Relaxed crystal structures

Ag2HfGeO5 (P4/nmm), relaxed in r2SCAN:
{"group": "P4/nmm", "origin": 2, "cell": {"a": 6.919, "c": 5.328}, "sites": [["Ag", "4d", 0, 0, 0], ["Hf", "2c", 0.25, 0.25, 0.4385], ["Ge", "2b", 0.75, 0.25, 0.5], ["O", "2c", 0.25, 0.25, 0.7894], ["O", "8i", 0.25, 0.5383, 0.3207]]}

Ag2HfGeO5 (P21/c), relaxed in r2SCAN:
{"group": "P2_1/c", "cell": {"a": 14.059, "b": 5.607, "c": 13.859, "beta": 119.24}, "sites": [["Hf", "4e", 0.0598, 0.2624, 0.364], ["Hf", "4e", 0.5607, 0.25, 0.1975], ["Ge", "4e", 0.1562, 0.7721, 0.5637], ["Ge", "4e", 0.6573, 0.7591, 0.0931], ["Ag", "4e", 0.1013, 0.2488, 0.1534], ["Ag", "4e", 0.805, 0.2622, 0.1595], ["Ag", "4e", 0.5984, 0.2416, 0.4492], ["Ag", "4e", 0.3045, 0.2362, 0.1462], ["O", "4e", 1.0005, 0.4597, 0.224], ["O", "4e", 0.1364, 0.5675, 0.4614], ["O", "4e", 0.1194, 0.0666, 0.5152], ["O", "4e", 0.2958, 0.7974, 0.6558], ["O", "4e", 0.0869, 0.6756, 0.6332], ["O", "4e", 0.5012, 0.4452, 0.2789], ["O", "4e", 0.6233, 0.5683, 0.1703], ["O", "4e", 0.6341, 0.0607, 0.1121], ["O", "4e", 0.796, 0.7063, 0.1409], ["O", "4e", 0.5855, 0.6892, 0.9519]]}

Ag2HfGeO5 (Pnma), relaxed in r2SCAN:
{"group": "Pnma", "cell": {"a": 5.618, "b": 7.035, "c": 12.057}, "sites": [["Ag", "8d", 0.2319, 0.0451, 0.1512], ["Hf", "4c", 0.2432, 0.25, 0.8613], ["Ge", "4c", 0.2264, 0.25, 0.4356], ["O", "4c", 0.0572, 0.25, 0.718], ["O", "4c", 0.426, 0.25, 0.0199], ["O", "4c", 0.4288, 0.25, 0.5443], ["O", "8d", 0.2269, 0.5486, 0.8531]]}

Ag2HfGeO5 (Pnma), relaxed in r2SCAN:
{"group": "Pnma", "cell": {"a": 5.685, "b": 14.282, "c": 5.867}, "sites": [["Ag", "8d", 0.4899, 0.1151, 0.0276], ["Hf", "4a", 0, 0, 0], ["Ge", "4c", 0.9672, 0.25, 0.918], ["O", "8d", 0.2198, 0.983, 0.2783], ["O", "8d", 0.0027, 0.1479, 0.0697], ["O", "4c", 0.6631, 0.25, 0.8226]]}

Ag2HfGeO5 (Pna21), relaxed in r2SCAN:
{"group": "Pna2_1", "cell": {"a": 13.45, "b": 6.708, "c": 11.088}, "sites": [["Ag", "4a", 0.2901, 0.844, 0.7065], ["Ag", "4a", 0.4249, 0.7604, 0.5049], ["Ag", "4a", 0.0099, 0.6644, 0.7467], ["Ag", "4a", 0.1351, 0.6932, -0.0383], ["Hf", "4a", 0.3807, 0.5673, -0.0348], ["Hf", "4a", 0.2105, 0.3082, 0.7487], ["Ge", "4a", 0.4658, 0.3221, 0.7059], ["Ge", "4a", 0.1842, 0.5739, 0.482], ["O", "4a", 0.4654, 0.5378, 0.7953], ["O", "4a", 0.4762, 0.3762, 0.5502], ["O", "4a", 0.3518, 0.2006, 0.72], ["O", "4a", 0.5551, 0.1465, 0.7547], ["O", "4a", 0.2517, 0.0208, 0.38], ["O", "4a", 0.1738, 0.091, 0.6297], ["O", "4a", 0.1294, 0.3633, 0.42], ["O", "4a", 0.094, 0.7626, 0.4838], ["O", "4a", 0.2941, 0.6212, 0.4005], ["O", "4a", 0.226, 0.5454, 0.6312]]}

Ag2HfGeO5 (C2/m), relaxed in r2SCAN:
{"group": "C2/m", "cell": {"a": 10.307, "b": 5.991, "c": 9.277, "beta": 117.58}, "sites": [["Hf", "4i", 0.1556, 0, 0.145], ["Ge", "4i", 0.8537, 0, 0.2241], ["Ag", "4i", 0.5004, 0, 0.1794], ["Ag", "4f", 0.25, 0.25, 0.5], ["O", "4g", 0, 0.2208, 0], ["O", "8j", 0.2992, 0.2583, 0.2919], ["O", "4i", 0.2411, 0, 0.9883], ["O", "4i", 0.0438, 0, 0.2938]]}

Ag2HfGeO5 (Pbcn), relaxed in r2SCAN:
{"group": "Pbcn", "cell": {"a": 5.557, "b": 14.893, "c": 12.232}, "sites": [["Hf", "8d", 0.217, 0.0304, 0.3246], ["Ge", "8d", 0.1966, 0.3854, 0.0965], ["Ag", "8d", 0.2708, 0.2459, 0.3337], ["Ag", "8d", 0.2382, 0.1631, 0.0422], ["O", "4c", 0, 0.1195, 0.25], ["O", "4c", 0.5, 0.0779, 0.25], ["O", "8d", 0.2825, 0.389, 0.9583], ["O", "8d", 0.2537, 0.2797, 0.1494], ["O", "8d", 0.8861, 0.4157, 0.1039], ["O", "8d", 0.3652, 0.4668, 0.1641]]}

Ag2HfGeO5 (P21/c), relaxed in r2SCAN:
{"group": "P2_1/n", "cell": {"a": 6.781, "b": 11.199, "c": 13.455, "beta": 96.18}, "sites": [["Hf", "4e", 0.3195, 0.7325, 0.1339], ["Hf", "2c", 0, 0.5, 0], ["Hf", "2b", 0.5, 0, 0], ["Ge", "4e", 0.0974, 0.502, 0.2477], ["Ge", "4e", 0.1904, 0.2504, 0.9165], ["Ag", "2a", 0, 0, 0], ["Ag", "2d", 0.5, 0.5, 0], ["Ag", "4e", 0.6386, 0.5426, 0.2854], ["Ag", "4e", 0.414, 0.2797, 0.1555], ["Ag", "4e", 0.6384, 0.7655, 0.3823], ["O", "4e", 0.3166, 0.5839, 0.2426], ["O", "4e", 0.3745, 0.8469, 0.2546], ["O", "4e", 0.9273, 0.5183, 0.1424], ["O", "4e", 0.5274, 0.0538, 0.1517], ["O", "4e", 0.7501, 0.3964, 0.9727], ["O", "4e", 0.6754, 0.1439, 0.9738], ["O", "4e", -0.0272, 0.2322, 0.8365], ["O", "4e", 0.3815, 0.2982, 0.8508], ["O", "4e", 0.249, 0.1063, -0.0333], ["O", "4e", 0.1648, 0.3374, 0.0246]]}

Ag2HfGeO5 (P-1), relaxed in r2SCAN:
{"group": "P-1", "cell": {"a": 5.843, "b": 5.91, "c": 9.541, "alpha": 98.71, "beta": 78.18, "gamma": 68.91}, "sites": [["Hf", "1c", 0, 0.5, 0], ["Hf", "1d", 0.5, 0, 0], ["Ge", "2i", 0.4054, 0.6031, 0.2158], ["Ag", "2i", 0.8808, 0.1227, 0.2516], ["Ag", "1b", 0, 0, 0.5], ["Ag", "1g", 0, 0.5, 0.5], ["O", "2i", 0.8127, 0.8771, 0.0749], ["O", "2i", 0.267, 0.6368, 0.4035], ["O", "2i", 0.3023, 0.4006, 0.1117], ["O", "2i", 0.7368, 0.4702, 0.173], ["O", "2i", 0.3099, 0.8911, 0.1701]]}

Ag2HfGeO5 (C2/m), no spin, relaxed in r2SCAN:
{"group": "C2/m", "cell": {"a": 9.483, "b": 6.536, "c": 9.034, "beta": 119.71}, "sites": [["Ag", "4g", 0, 0.2367, 0], ["Ag", "4i", 0.116, 0, 0.821], ["Hf", "4f", 0.25, 0.25, 0.5], ["Ge", "4i", 0.3654, 0, 0.2472], ["O", "4i", 0.103, 0, 0.411], ["O", "4i", 0.346, 0, 0.0452], ["O", "4i", 0.4177, 0, 0.6156], ["O", "8j", 0.2147, 0.281, 0.71]]}

Ag2HfGeO5 (P41), relaxed in r2SCAN:
{"group": "P4_1", "cell": {"a": 6.722, "c": 11.377}, "sites": [["Hf", "4a", 0.0195, 0.2727, 0], ["Ge", "4a", 0.5109, 0.1546, -0.0085], ["Ag", "4a", 0.0502, 0.778, 0.0119], ["Ag", "4a", 0.4488, 0.6399, 0.0766], ["O", "4a", 0.9641, 0.0917, 0.1435], ["O", "4a", 0.3239, 0.3362, 0.0078], ["O", "4a", 0.7201, 0.3018, 0.9723], ["O", "4a", 0.5133, -0.005, 0.1124], ["O", "4a", 0.5089, -0.0067, 0.8697]]}

Ag2HfGeO5 (P212121), relaxed in r2SCAN:
{"group": "P2_12_12_1", "cell": {"a": 12.108, "b": 5.61, "c": 7.019}, "sites": [["Hf", "4a", 0.058, 0.2534, 0.4154], ["Ge", "4a", 0.1571, 0.7678, 0.7196], ["Ag", "4a", 0.0948, 0.2583, 0.9509], ["Ag", "4a", 0.8023, 0.2352, 0.2516], ["O", "4a", -0.024, 0.4425, 0.2151], ["O", "4a", 0.102, 0.5701, 0.5545], ["O", "4a", 0.1408, 0.0687, 0.6489], ["O", "4a", 0.2985, 0.7109, 0.7471], ["O", "4a", 0.0908, 0.7226, 0.9373]]}

Na2HfGeO5 (P21/c), no spin, relaxed in r2SCAN:
{"group": "P2_1/c", "cell": {"a": 14.073, "b": 5.531, "c": 13.823, "beta": 119.2}, "sites": [["Hf", "4e", 0.0622, 0.2679, 0.3685], ["Hf", "4e", 0.5637, 0.2626, 0.1958], ["Ge", "4e", 0.1579, 0.7869, 0.5657], ["Ge", "4e", 0.6597, 0.7789, 0.093], ["Na", "4e", 0.0765, 0.2317, 0.1498], ["Na", "4e", 0.8209, 0.2684, 0.1708], ["Na", "4e", 0.577, 0.2309, 0.4301], ["Na", "4e", 0.322, 0.2547, 0.1501], ["O", "4e", 0.9977, 0.4757, 0.2286], ["O", "4e", 0.1222, 0.5988, 0.4525], ["O", "4e", 0.1289, 0.0935, 0.527], ["O", "4e", 0.299, 0.7737, 0.6502], ["O", "4e", 0.0895, 0.6903, 0.6358], ["O", "4e", 0.4963, 0.4664, 0.2694], ["O", "4e", 0.6185, 0.5946, 0.1675], ["O", "4e", 0.6402, 0.0876, 0.1106], ["O", "4e", 0.7979, 0.7173, 0.144], ["O", "4e", 0.5859, 0.7008, 0.9526]]}

Na2HfGeO5 (Pna21), no spin, relaxed in r2SCAN:
{"group": "Pna2_1", "cell": {"a": 13.613, "b": 6.734, "c": 11.278}, "sites": [["Na", "4a", 0.2389, 0.8191, 0.7065], ["Na", "4a", 0.429, 0.671, 0.427], ["Na", "4a", -0.0169, 0.6105, 0.7377], ["Na", "4a", 0.1554, 0.7237, -0.0214], ["Hf", "4a", 0.3765, 0.5626, -0.0646], ["Hf", "4a", 0.2235, 0.3069, 0.7141], ["Ge", "4a", 0.479, 0.3456, 0.6835], ["Ge", "4a", 0.1795, 0.5659, 0.4471], ["O", "4a", 0.4769, 0.5485, 0.7806], ["O", "4a", 0.4883, 0.4068, 0.533], ["O", "4a", 0.3694, 0.2073, 0.6888], ["O", "4a", 0.5709, 0.1774, 0.7337], ["O", "4a", 0.2488, 0.028, 0.3362], ["O", "4a", 0.1995, 0.0971, 0.5839], ["O", "4a", 0.1166, 0.3598, 0.3938], ["O", "4a", 0.0967, 0.7609, 0.4593], ["O", "4a", 0.2805, 0.5905, 0.3501], ["O", "4a", 0.2349, 0.529, 0.5863]]}

Na2HfGeO5 (P21/c), no spin, relaxed in r2SCAN:
{"group": "P2_1/n", "cell": {"a": 6.726, "b": 11.356, "c": 13.553, "beta": 94.3}, "sites": [["Hf", "4e", 0.284, 0.7415, 0.1268], ["Hf", "2c", 0, 0.5, 0], ["Hf", "2b", 0.5, 0, 0], ["Ge", "4e", 0.0954, 0.4985, 0.2493], ["Ge", "4e", 0.2201, 0.2547, 0.9257], ["Na", "2a", 0, 0, 0], ["Na", "2d", 0.5, 0.5, 0], ["Na", "4e", 0.6416, 0.5396, 0.2431], ["Na", "4e", 0.3657, 0.2333, 0.151], ["Na", "4e", 0.5815, 0.7847, 0.3759], ["O", "4e", 0.2929, 0.5983, 0.2444], ["O", "4e", 0.3321, 0.851, 0.251], ["O", "4e", 0.9199, 0.498, 0.1457], ["O", "4e", 0.5493, 0.0405, 0.1526], ["O", "4e", 0.7717, 0.3825, 0.978], ["O", "4e", 0.7087, 0.1269, 0.9716], ["O", "4e", 0.0123, 0.2337, 0.8436], ["O", "4e", 0.4151, 0.3011, 0.8581], ["O", "4e", 0.2685, 0.1234, -0.0077], ["O", "4e", 0.1981, 0.3563, 0.0241]]}

Ag2HfGeO5 (P21/c), relaxed in r2SCAN+rVV10:
{"group": "P2_1/c", "cell": {"a": 13.998, "b": 5.586, "c": 13.801, "beta": 119.23}, "sites": [["Hf", "4e", 0.0596, 0.2625, 0.3641], ["Hf", "4e", 0.5608, 0.248, 0.1975], ["Ge", "4e", 0.1562, 0.7721, 0.5637], ["Ge", "4e", 0.6573, 0.7576, 0.0936], ["Ag", "4e", 0.1028, 0.2509, 0.1543], ["Ag", "4e", 0.805, 0.2611, 0.1604], ["Ag", "4e", 0.5995, 0.2415, 0.4501], ["Ag", "4e", 0.3037, 0.2319, 0.1439], ["O", "4e", 0.0006, 0.4586, 0.2234], ["O", "4e", 0.1394, 0.5654, 0.4626], ["O", "4e", 0.1168, 0.0658, 0.5143], ["O", "4e", 0.2959, 0.8059, 0.6559], ["O", "4e", 0.0874, 0.6717, 0.6336], ["O", "4e", 0.5023, 0.4423, 0.2806], ["O", "4e", 0.6243, 0.5671, 0.1722], ["O", "4e", 0.6339, 0.0601, 0.1118], ["O", "4e", 0.7963, 0.7038, 0.1411], ["O", "4e", 0.5855, 0.6869, 0.952]]}

Ag2HfGeO5 (Pna21), relaxed in r2SCAN+rVV10:
{"group": "Pna2_1", "cell": {"a": 13.365, "b": 6.676, "c": 11.028}, "sites": [["Ag", "4a", 0.2905, 0.84, 0.7065], ["Ag", "4a", 0.4234, 0.7683, 0.5036], ["Ag", "4a", 0.0117, 0.6701, 0.7431], ["Ag", "4a", 0.1365, 0.6958, -0.0419], ["Hf", "4a", 0.3821, 0.5619, -0.0359], ["Hf", "4a", 0.21, 0.3037, 0.7474], ["Ge", "4a", 0.4655, 0.3186, 0.703], ["Ge", "4a", 0.1848, 0.5691, 0.4807], ["O", "4a", 0.4659, 0.5335, 0.794], ["O", "4a", 0.4743, 0.3788, 0.5473], ["O", "4a", 0.3514, 0.1938, 0.7172], ["O", "4a", 0.555, 0.1418, 0.7512], ["O", "4a", 0.2518, 0.0142, 0.3804], ["O", "4a", 0.1705, 0.0843, 0.6305], ["O", "4a", 0.1295, 0.3582, 0.4181], ["O", "4a", 0.093, 0.7562, 0.4822], ["O", "4a", 0.2955, 0.6141, 0.3987], ["O", "4a", 0.2279, 0.5423, 0.6302]]}

Ag2HfGeO5 (Pna21), relaxed in r2SCAN:
{"group": "Pna2_1", "cell": {"a": 12.204, "b": 6.982, "c": 5.611}, "sites": [["Hf", "4a", 0.0596, 0.1661, 0.2534], ["Ge", "4a", 0.1574, 0.4688, 0.7711], ["Ag", "4a", 0.095, 0.6994, 0.2617], ["Ag", "4a", 0.8041, 0.0084, 0.2641], ["O", "4a", 0.9846, 0.9573, 0.4402], ["O", "4a", 0.1102, 0.2979, 0.5697], ["O", "4a", 0.1397, 0.4038, 0.0735], ["O", "4a", 0.2978, 0.5009, 0.7256], ["O", "4a", 0.0883, 0.6846, 0.7278]]}

Ag2HfGeO5 (Pnma), relaxed in r2SCAN:
{"group": "Pnma", "cell": {"a": 11.617, "b": 2.992, "c": 12.659}, "sites": [["Ag", "4c", 0.1022, 0.25, 0.0323], ["Ag", "4c", 0.1133, 0.25, 0.5158], ["Hf", "4c", 0.3084, 0.25, 0.2782], ["Ge", "4c", 0.4421, 0.25, 0.764], ["O", "4c", 0.0036, 0.25, 0.1787], ["O", "4c", 0.0915, 0.25, 0.6834], ["O", "4c", 0.1133, 0.25, 0.3484], ["O", "4c", 0.1877, 0.25, 0.8865], ["O", "4c", 0.2997, 0.25, 0.7018]]}

Ag2HfGeO5 (Pnma), relaxed in r2SCAN+rVV10:
{"group": "Pnma", "cell": {"a": 11.566, "b": 2.983, "c": 12.542}, "sites": [["Ag", "4c", 0.1025, 0.25, 0.0308], ["Ag", "4c", 0.1143, 0.25, 0.5145], ["Hf", "4c", 0.3019, 0.25, 0.2775], ["Ge", "4c", 0.448, 0.25, 0.7613], ["O", "4c", -0.0031, 0.25, 0.1758], ["O", "4c", 0.0966, 0.25, 0.6835], ["O", "4c", 0.1085, 0.25, 0.3459], ["O", "4c", 0.1956, 0.25, 0.8872], ["O", "4c", 0.3052, 0.25, 0.6981]]}
